Relaxed crystal structures

Sn2GeSi (P4/nmm), relaxed in r2SCAN:
{"group": "P4/nmm", "origin": 2, "cell": {"a": 3.996, "c": 11.452}, "sites": [["Sn", "2c", 0.25, 0.25, 0.1116], ["Sn", "2c", 0.25, 0.25, 0.3881], ["Ge", "2c", 0.25, 0.25, 0.6439], ["Si", "2c", 0.25, 0.25, 0.8677]]}

Sn2GeSi (R3m), relaxed in r2SCAN:
{"group": "R3m", "cell": {"a": 4.292, "c": 21.007}, "sites": [["Sn", "3a", 0, 0, 0], ["Sn", "3a", 0, 0, 0.1352], ["Si", "3a", 0, 0, 0.5091], ["Ge", "3a", 0, 0, 0.6234]]}

Sn2GeSi (P3), relaxed in r2SCAN:
{"group": "P3", "cell": {"a": 7.932, "c": 39.037}, "sites": [["Sn", "1a", 0, 0, 0.986], ["Ge", "3d", 0.4813, 0, -0.0158], ["Ge", "1b", "1/3", "2/3", 0.0064], ["Ge", "3d", 0.8112, 0.1604, 0.0084], ["Ge", "1b", "1/3", "2/3", 0.0696], ["Ge", "3d", 0.8261, 0.1629, 0.0713], ["Si", "1c", "2/3", "1/3", 0.0924], ["Si", "3d", 0.1707, 0.8363, 0.0904], ["Si", "1c", "2/3", "1/3", 0.1524], ["Si", "3d", 0.1671, 0.8332, 0.151], ["Si", "1a", 0, 0, 0.1697], ["Si", "3d", 0.4983, -0.0008, 0.1706], ["Si", "1a", 0, 0, 0.2302], ["Si", "3d", 0.4964, 0.0026, 0.2312], ["Ge", "1b", "1/3", "2/3", 0.2513], ["Si", "3d", 0.8266, 0.1584, 0.2499], ["Ge", "1b", "1/3", "2/3", 0.3145], ["Ge", "3d", 0.8108, 0.1447, 0.3114], ["Sn", "1c", "2/3", "1/3", 0.3452], ["Ge", "3d", 0.1365, 0.329, 0.3346], ["Sn", "3d", 0.0094, 0.3343, 0.4001], ["Sn", "3d", 0.6676, 0.0039, 0.4272], ["Sn", "3d", 0.6674, 0.0054, 0.5002], ["Sn", "1a", 0, 0, 0.525], ["Sn", "1b", "1/3", "2/3", 0.5243], ["Sn", "1c", "2/3", "1/3", 0.5272], ["Sn", "1a", 0, 0, 0.5981], ["Sn", "1b", "1/3", "2/3", 0.5973], ["Sn", "1c", "2/3", "1/3", 0.5995], ["Sn", "3d", 0.3325, -0.0021, 0.6234], ["Sn", "3d", 0.3352, -0.0008, 0.6963], ["Sn", "3d", 0.6709, 0.0005, 0.7214], ["Sn", "3d", 0.6815, 0.0004, 0.7943], ["Sn", "1a", 0, 0, 0.8284], ["Sn", "1b", "1/3", "2/3", 0.8146], ["Sn", "1c", "2/3", "1/3", 0.8148], ["Sn", "1a", 0, 0, 0.912], ["Sn", "1b", "1/3", "2/3", 0.8865], ["Sn", "1c", "2/3", "1/3", 0.8868], ["Sn", "3d", 0.3674, -0.0003, 0.9184]]}

Sn2GeSi (P21/m), relaxed in r2SCAN:
{"group": "P2_1/m", "cell": {"a": 7.908, "b": 7.649, "c": 37.938, "beta": 93}, "sites": [["Si", "4f", 0.8795, 0.4959, 0.0176], ["Si", "4f", 0.3793, 0.5041, 0.0175], ["Si", "2e", 0.8925, 0.25, 0.0555], ["Si", "2e", 0.3842, 0.25, 0.0518], ["Si", "2e", 0.8888, 0.75, 0.0519], ["Si", "2e", 0.3878, 0.75, 0.0554], ["Si", "2e", 0.1576, 0.25, 0.0888], ["Si", "2e", 0.1368, 0.75, 0.0884], ["Ge", "2e", 0.6365, 0.25, 0.0895], ["Ge", "2e", 0.6581, 0.75, 0.09], ["Ge", "4f", 0.1564, 0.5006, 0.126], ["Ge", "4f", 0.6569, 0.4994, 0.1291], ["Ge", "4f", 0.9186, 0.4171, 0.1627], ["Ge", "4f", 0.4124, 0.5828, 0.1628], ["Sn", "4f", 0.0113, 0.5617, 0.2244], ["Sn", "4f", 0.35, 0.4383, 0.2244], ["Sn", "4f", 0.5293, 0.564, 0.2856], ["Sn", "4f", 0.8629, 0.436, 0.2856], ["Sn", "4f", 0.0438, 0.5638, 0.3467], ["Sn", "4f", 0.3791, 0.4362, 0.3467], ["Sn", "4f", 0.5589, 0.5637, 0.408], ["Sn", "4f", 0.8948, 0.4363, 0.408], ["Sn", "4f", 0.0743, 0.5637, 0.4693], ["Sn", "4f", 0.4102, 0.4363, 0.4693]]}

Sn2GeSi (P-1), relaxed in r2SCAN:
{"group": "P-1", "cell": {"a": 6.744, "b": 6.362, "c": 52.933, "alpha": 88.29, "beta": 88.18, "gamma": 90.37}, "sites": [["Si", "2i", 0.0801, 0.0586, 0.018], ["Si", "2i", 0.0801, 0.4324, 0.018], ["Si", "2i", 0.4109, 0.5586, 0.018], ["Si", "2i", 0.4108, 0.9324, 0.018], ["Si", "2i", 0.572, 0.0505, 0.054], ["Si", "2i", 0.5728, 0.4226, 0.0537], ["Si", "2i", 0.9003, 0.5505, 0.0537], ["Si", "2i", 0.9009, 0.9224, 0.054], ["Si", "2i", 0.0632, 0.0363, 0.0898], ["Ge", "2i", 0.0579, 0.4113, 0.0904], ["Ge", "2i", 0.3968, 0.5433, 0.0904], ["Si", "2i", 0.3918, 0.9186, 0.0898], ["Ge", "2i", 0.5461, 0.0261, 0.1274], ["Ge", "2i", 0.5471, 0.4085, 0.1289], ["Ge", "2i", 0.8883, 0.5269, 0.1289], ["Ge", "2i", 0.89, 0.91, 0.1274], ["Ge", "2i", 0.0286, 0.0177, 0.1674], ["Ge", "2i", 0.0321, 0.4137, 0.1689], ["Ge", "2i", 0.3833, 0.5016, 0.1689], ["Ge", "2i", 0.3876, 0.8985, 0.1674], ["Sn", "2i", 0.9259, 0.7129, 0.2026], ["Sn", "2i", 0.4729, 0.1855, 0.2026], ["Sn", "2i", 0.1915, 0.9413, 0.2342], ["Sn", "2i", 0.691, 0.441, 0.2358], ["Sn", "2i", 0.4269, 0.6841, 0.2662], ["Sn", "2i", 0.9402, 0.1828, 0.2662], ["Sn", "2i", 0.6759, 0.9258, 0.2969], ["Sn", "2i", 0.1755, 0.4254, 0.2981], ["Sn", "2i", 0.9163, 0.6697, 0.3285], ["Sn", "2i", 0.4197, 0.1661, 0.3286], ["Sn", "2i", 0.1601, 0.9101, 0.3598], ["Sn", "2i", 0.6602, 0.4101, 0.3598], ["Sn", "2i", 0.4017, 0.6517, 0.3909], ["Sn", "2i", 0.9029, 0.1529, 0.3909], ["Sn", "2i", 0.6444, 0.8946, 0.4221], ["Sn", "2i", 0.1445, 0.3944, 0.4223], ["Sn", "2i", 0.8865, 0.6371, 0.4532], ["Sn", "2i", 0.387, 0.1363, 0.4532], ["Sn", "2i", 0.1288, 0.8787, 0.4845], ["Sn", "2i", 0.629, 0.379, 0.4845]]}

Sn2GeSi (P2/m), relaxed in r2SCAN:
{"group": "P2/m", "cell": {"a": 7.827, "b": 4.326, "c": 7.116, "beta": 105.7}, "sites": [["Si", "2n", 0.9098, 0.5, 0.1085], ["Ge", "2n", 0.3906, 0.5, 0.0943], ["Sn", "2m", 0.0191, 0, 0.3102], ["Sn", "2m", 0.3833, 0, 0.3093]]}

Sn2GeSi (C2/c), relaxed in r2SCAN:
{"group": "C2/c", "cell": {"a": 73.301, "b": 8.047, "c": 7.764, "beta": 93.04}, "sites": [["Si", "8f", 0.0093, 0.0001, 0.8796], ["Si", "8f", 0.0092, 0.5003, 0.8796], ["Si", "8f", 0.0271, 0.2509, 0.8889], ["Si", "8f", 0.0272, 0.7494, 0.8882], ["Si", "8f", 0.0453, 0.2517, 0.1476], ["Ge", "8f", 0.0466, 0.7509, 0.1483], ["Ge", "8f", 0.0647, 0.012, 0.1573], ["Ge", "8f", 0.0651, 0.4909, 0.1575], ["Ge", "8f", 0.0844, 0, 0.9172], ["Ge", "8f", 0.0851, 0.5, 0.9175], ["Sn", "8f", 0.1061, 0.7514, 0.3612], ["Sn", "8f", 0.1061, 0.7514, 0.9949], ["Sn", "8f", 0.1408, 0.8349, 0.5116], ["Sn", "8f", 0.1408, 0.8348, 0.8792], ["Sn", "8f", 0.1717, 0.3355, 0.5261], ["Sn", "8f", 0.1717, 0.3355, 0.8955], ["Sn", "8f", 0.2029, 0.8341, 0.5409], ["Sn", "8f", 0.2029, 0.8341, 0.912], ["Sn", "8f", 0.2343, 0.3339, 0.5564], ["Sn", "8f", 0.2343, 0.3339, 0.9279]]}

Sn2GeSi (Cm), relaxed in r2SCAN:
{"group": "Cm", "cell": {"a": 14.153, "b": 4.29, "c": 12.164, "beta": 115.5}, "sites": [["Sn", "2a", 0, 0, 0], ["Sn", "2a", 0.0009, 0, 0.5028], ["Sn", "2a", 0.1715, 0, 0.9382], ["Sn", "2a", 0.1727, 0, 0.442], ["Sn", "2a", 0.8254, 0, 0.7697], ["Sn", "2a", 0.8285, 0, 0.2696], ["Ge", "2a", 0.3418, 0, 0.1493], ["Ge", "2a", 0.3424, 0, 0.6519], ["Ge", "2a", 0.658, 0, 0.3084], ["Si", "2a", 0.5003, 0, 0.1222], ["Si", "2a", 0.502, 0, 0.6263], ["Si", "2a", 0.6577, 0, 0.8085]]}
